Relaxed surfaces of CaSi2Zn9 (I41/amd)

Miller indices refer to the conventional cell with roughly a = 10.4 Å, c = 6.8 Å. A slab's termination, or an adsorbate's site, needn't be the most stable one. Unless it was free, the lattice is the bulk crystal's, which may come from another functional.

A (001) slab (6 Ca, 12 Si and 54 Zn atoms), relaxed in r2SCAN:
72
Lattice="10.3279 0 0 0 10.3279 0 0 0 25.7496" pbc="T T F"
Si 7.765 7.746 7.856
Zn 6.479 5.629 8.04
Zn 6.479 9.863 8.04
Zn 4.086 5.441 8.153
Zn 4.086 10.051 8.153
Ca 5.258 2.582 8.444
Zn 2.202 1.285 8.666
Zn 8.185 1.282 8.729
Zn 2.202 3.879 8.666
Zn 8.185 3.882 8.729
Zn 10.139 7.746 8.758
Zn 0.027 2.582 8.894
Si 0.012 5.24 9.528
Si 0.012 10.251 9.528
Zn 2.18 6.488 9.572
Zn 2.18 9.004 9.572
Zn 8.133 6.425 9.94
Zn 8.133 9.067 9.94
Ca 5.155 7.746 10.126
Zn 3.868 0.502 10.621
Zn 6.353 0.51 10.555
Zn 3.868 4.662 10.621
Zn 6.353 4.654 10.555
Si 7.81 2.582 11.146
Si 2.499 2.582 11.153
Zn 1.265 0.452 11.635
Zn 1.265 4.711 11.635
Zn 9.061 0.462 11.666
Zn 9.061 4.702 11.666
Zn 5.124 2.582 11.995
Ca 0.013 7.746 12.072
Zn 2.997 6.502 12.256
Zn 7.22 6.482 12.347
Zn 2.997 8.99 12.256
Zn 7.22 9.01 12.347
Si 5.118 0 12.875
Si 5.118 5.164 12.875
Zn 7.22 1.318 13.403
Zn 7.22 3.846 13.403
Zn 2.997 1.338 13.494
Zn 2.997 3.826 13.494
Ca 0.013 2.582 13.677
Zn 5.124 7.746 13.754
Zn 1.265 5.616 14.115
Zn 9.061 5.626 14.084
Zn 1.265 9.875 14.115
Zn 9.061 9.866 14.084
Si 2.499 7.746 14.596
Si 7.81 7.746 14.603
Zn 3.868 5.666 15.128
Zn 3.868 9.826 15.128
Zn 6.353 5.674 15.195
Zn 6.353 9.818 15.195
Ca 5.155 2.582 15.623
Zn 8.133 1.261 15.809
Zn 8.133 3.903 15.809
Si 0.012 0.076 16.222
Zn 2.18 1.324 16.178
Zn 2.18 3.84 16.178
Si 0.012 5.088 16.222
Zn 0.027 7.746 16.856
Zn 10.139 2.582 16.992
Zn 8.185 6.446 17.021
Zn 8.185 9.046 17.021
Zn 2.202 6.449 17.084
Zn 2.202 9.043 17.084
Ca 5.258 7.746 17.305
Zn 4.086 0.277 17.597
Zn 4.086 4.887 17.597
Zn 6.479 0.465 17.709
Zn 6.479 4.699 17.709
Si 7.765 2.582 17.894

A (001) slab (6 Ca, 12 Si and 54 Zn atoms), relaxed in r2SCAN with the first 30 atoms held:
72
Lattice="10.3279 0 0 0 10.3279 0 0 0 25.4305" pbc="T T F"
Zn 2.104 6.488 10.767
Zn 8.224 6.488 10.767
Zn 2.104 9.004 10.767
Zn 8.224 9.004 10.767
Zn 0 2.582 11.087
Ca 5.164 7.746 11.087
Zn 3.906 0.478 11.406
Zn 6.422 0.478 11.406
Zn 3.906 4.686 11.406
Zn 6.422 4.686 11.406
Si 2.582 2.582 11.981
Si 7.746 2.582 11.981
Zn 1.258 0.478 12.556
Zn 9.07 0.478 12.556
Zn 1.258 4.686 12.556
Zn 9.07 4.686 12.556
Zn 5.164 2.582 12.875
Ca 0 7.746 12.875
Zn 3.06 6.488 13.194
Zn 7.268 6.488 13.194
Zn 3.06 9.004 13.194
Zn 7.268 9.004 13.194
Si 5.164 0 13.769
Si 5.164 5.164 13.769
Zn 3.06 1.324 14.344
Zn 7.268 1.324 14.344
Zn 3.06 3.84 14.344
Zn 7.268 3.84 14.344
Ca 0 2.582 14.663
Zn 5.164 7.746 14.663
Ca 0 2.582 7.849
Zn 1.261 5.701 7.973
Zn 9.067 5.701 7.973
Zn 1.261 9.791 7.973
Zn 9.067 9.791 7.973
Zn 5.164 7.746 8.133
Si 2.705 7.746 8.547
Si 7.623 7.746 8.547
Zn 3.894 5.513 8.806
Zn 6.434 5.513 8.806
Zn 3.894 9.979 8.806
Zn 6.434 9.979 8.806
Ca 5.164 2.582 9.435
Zn 0 7.746 9.444
Zn 2.182 1.338 9.526
Zn 8.146 1.338 9.526
Zn 2.182 3.826 9.526
Zn 8.146 3.826 9.526
Si 0 0.026 10.3
Si 0 5.138 10.3
Zn 1.274 5.602 14.931
Zn 9.054 5.602 14.931
Zn 1.274 9.89 14.931
Zn 9.054 9.89 14.931
Si 2.584 7.746 15.403
Si 7.744 7.746 15.403
Zn 3.911 5.652 16.225
Zn 6.417 5.652 16.225
Zn 0 7.746 16.207
Zn 3.911 9.839 16.225
Zn 6.417 9.839 16.225
Ca 5.164 2.582 16.345
Zn 2.23 1.328 16.899
Zn 8.098 1.328 16.899
Zn 2.23 3.836 16.899
Zn 8.098 3.836 16.899
Si 0 0.287 17.038
Si 0 4.877 17.038
Zn 1.886 6.488 17.656
Zn 8.442 6.488 17.656
Zn 1.886 9.004 17.656
Zn 8.442 9.004 17.656

A (112) slab (8 Ca, 16 Si and 72 Zn atoms), relaxed in r2SCAN:
96
Lattice="8.1317 0 0 0 14.6059 0 0 0 27.9155" pbc="T T F"
Zn 3.386 0.54 7.799
Si 0.419 3.574 7.81
Zn 7.447 14.032 7.832
Zn 2.9 3.119 8.122
Zn 0.968 1.204 8.153
Zn 6.9 11.507 8.242
Zn 5.067 13.437 8.151
Zn 4.431 5.018 8.837
Zn 0.416 9.648 8.755
Ca 5.927 2.057 8.946
Zn 7.02 4.946 9.077
Ca 1.828 12.674 9.116
Zn 1.702 5.364 9.189
Si 3.934 7.465 9.301
Zn 5.844 9.161 9.284
Zn 2.966 9.775 9.274
Si 8.047 7.23 9.376
Zn 4.692 11.533 9.864
Zn 2.876 1.345 10.197
Zn 0.662 2.997 10.214
Zn 6.93 13.257 10.239
Zn 5.935 6.708 10.611
Zn 4.528 14.13 10.623
Zn 0.451 0.46 10.714
Zn 1.884 7.884 10.721
Si 3.055 3.772 10.907
Si 7.02 10.806 10.924
Zn 5.606 4.187 11.283
Zn 1.41 10.421 11.348
Zn 3.548 6.144 11.515
Zn 7.569 8.434 11.582
Zn 3.174 12.156 11.951
Zn 7.208 2.372 12.067
Zn 4.539 1.805 12.325
Ca 4.438 9.169 12.307
Si 2.476 0.011 12.431
Ca 0.433 5.459 12.368
Zn 0.512 12.821 12.364
Si 6.481 14.528 12.442
Zn 1.699 2.437 12.629
Zn 5.678 12.148 12.607
Zn 5.559 6.091 13.154
Zn 1.46 8.56 13.228
Zn 3.396 4.217 13.437
Zn 7.377 10.367 13.422
Zn 0.345 0.519 13.879
Si 5.82 3.688 13.936
Zn 3.076 6.778 13.946
Zn 7.134 7.822 14.037
Si 1.658 10.991 13.98
Zn 4.402 14.081 13.97
Zn 0.102 3.064 14.493
Zn 4.083 11.52 14.479
Zn 6.019 1.257 14.687
Zn 1.92 13.394 14.761
Zn 1.8 4.845 15.308
Zn 5.779 9.74 15.286
Si 0.997 7.225 15.473
Si 5.002 7.314 15.485
Ca 7.046 12.762 15.547
Ca 3.04 1.866 15.608
Zn 6.967 5.518 15.551
Zn 2.939 9.108 15.59
Zn 0.271 9.675 15.848
Zn 4.305 4.853 15.964
Zn 8.041 1.131 16.334
Zn 3.931 13.447 16.401
Zn 6.068 3.118 16.568
Zn 1.872 11.49 16.633
Si 0.459 3.503 16.991
Si 4.423 11.075 17.008
Zn 5.594 0.581 17.194
Zn 7.027 7.763 17.201
Zn 2.95 6.827 17.293
Zn 1.544 14.011 17.304
Zn 0.549 5.954 17.676
Zn 4.602 8.648 17.719
Zn 6.816 10.3 17.701
Zn 2.786 4.23 18.051
Si 7.563 14.533 18.539
Si 3.544 0.162 18.615
Zn 1.634 1.858 18.632
Zn 4.512 2.472 18.641
Zn 5.776 12.667 18.726
Ca 5.651 5.371 18.8
Zn 0.458 12.249 18.838
Ca 1.552 9.359 18.969
Zn 3.047 12.321 19.079
Zn 7.062 2.345 19.16
Zn 0.578 4.204 19.674
Zn 2.411 6.134 19.764
Zn 6.511 8.507 19.763
Zn 4.578 10.422 19.793
Zn 0.031 6.729 20.083
Zn 4.092 7.843 20.117
Si 7.06 10.877 20.106

A (101) slab (8 Ca, 16 Si and 72 Zn atoms), relaxed in r2SCAN:
96
Lattice="10.3279 0 0 0 12.5632 0 0 0 26.7808" pbc="T T F"
Si 10.144 4.747 7.746
Si 2.604 1.284 7.792
Si 10.322 10.894 7.823
Zn 8.898 2.59 8.228
Zn 1.427 8.889 8.203
Zn 3.974 8.546 8.312
Zn 6.431 2.317 8.41
Zn 0.32 0.619 8.507
Zn 7.755 5.052 8.542
Zn 9.922 6.943 8.635
Zn 2.458 11.421 8.583
Zn 5.753 6.731 8.729
Zn 4.704 0.484 8.769
Zn 1.21 3.013 8.945
Zn 6.544 9.102 9.008
Zn 9.006 9.234 9.098
Zn 3.787 2.887 9.208
Ca 7.777 12.162 9.456
Ca 2.527 5.942 9.557
Zn 4.807 10.793 9.815
Zn 5.554 4.512 9.886
Zn 9.894 4.649 10.247
Zn 0.415 10.912 10.273
Si 7.717 3.291 10.621
Si 2.657 9.606 10.554
Zn 9.815 1.829 10.684
Zn 0.522 8.169 10.746
Zn 4.722 8.079 10.781
Zn 5.605 1.815 10.87
Ca 7.758 6.886 11.242
Ca 2.568 0.585 11.278
Zn 6.515 9.77 11.581
Zn 1.35 3.465 11.66
Zn 3.825 3.482 11.762
Zn 9.004 9.752 11.773
Zn 4.686 5.935 12.035
Zn 5.643 12.183 12.041
Zn 0.537 6.044 12.145
Zn 9.82 12.313 12.156
Zn 7.716 1.484 12.63
Zn 6.404 4.078 12.6
Zn 3.934 10.344 12.607
Zn 9.022 4.202 12.684
Zn 2.625 7.811 12.691
Zn 1.35 10.466 12.699
Si 10.307 2.072 13.332
Si 5.245 8.259 13.324
Si 5.143 2.001 13.449
Si 2.588 5.183 13.394
Si 7.752 11.453 13.387
Si 0.081 8.377 13.457
Zn 6.514 6.17 14.082
Zn 7.789 8.825 14.09
Zn 3.858 12.434 14.097
Zn 2.552 2.589 14.151
Zn 9.098 6.292 14.173
Zn 1.24 12.558 14.181
Zn 4.656 4.322 14.625
Zn 5.701 10.592 14.636
Zn 0.479 4.453 14.739
Zn 9.85 10.701 14.746
Zn 8.989 0.59 15.019
Zn 3.84 6.884 15.008
Zn 6.514 0.608 15.121
Zn 1.351 6.866 15.2
Ca 7.732 3.488 15.502
Ca 2.594 9.749 15.539
Zn 0.441 2.258 15.911
Zn 5.686 8.467 16.035
Zn 9.886 8.557 16
Zn 4.651 2.244 16.097
Si 2.553 0.782 16.16
Si 7.821 7.03 16.227
Zn 5.579 5.724 16.508
Zn 4.73 11.987 16.534
Zn 0.39 12.124 16.895
Zn 9.971 5.843 16.965
Ca 7.691 10.694 17.224
Ca 2.613 4.474 17.325
Zn 8.951 1.186 17.573
Zn 3.842 7.402 17.683
Zn 6.374 1.059 17.836
Zn 1.38 7.534 17.773
Zn 9.868 3.588 18.012
Zn 4.758 9.693 18.145
Zn 0.589 9.905 18.052
Zn 7.622 5.215 18.198
Zn 2.591 11.584 18.239
Zn 5.484 3.453 18.274
Zn 1.267 1.756 18.371
Zn 9.138 8.09 18.469
Zn 3.734 1.483 18.553
Zn 6.591 7.747 18.578
Si 7.768 2.789 18.989
Si 5.158 5.742 18.958
Si 4.98 11.889 19.035
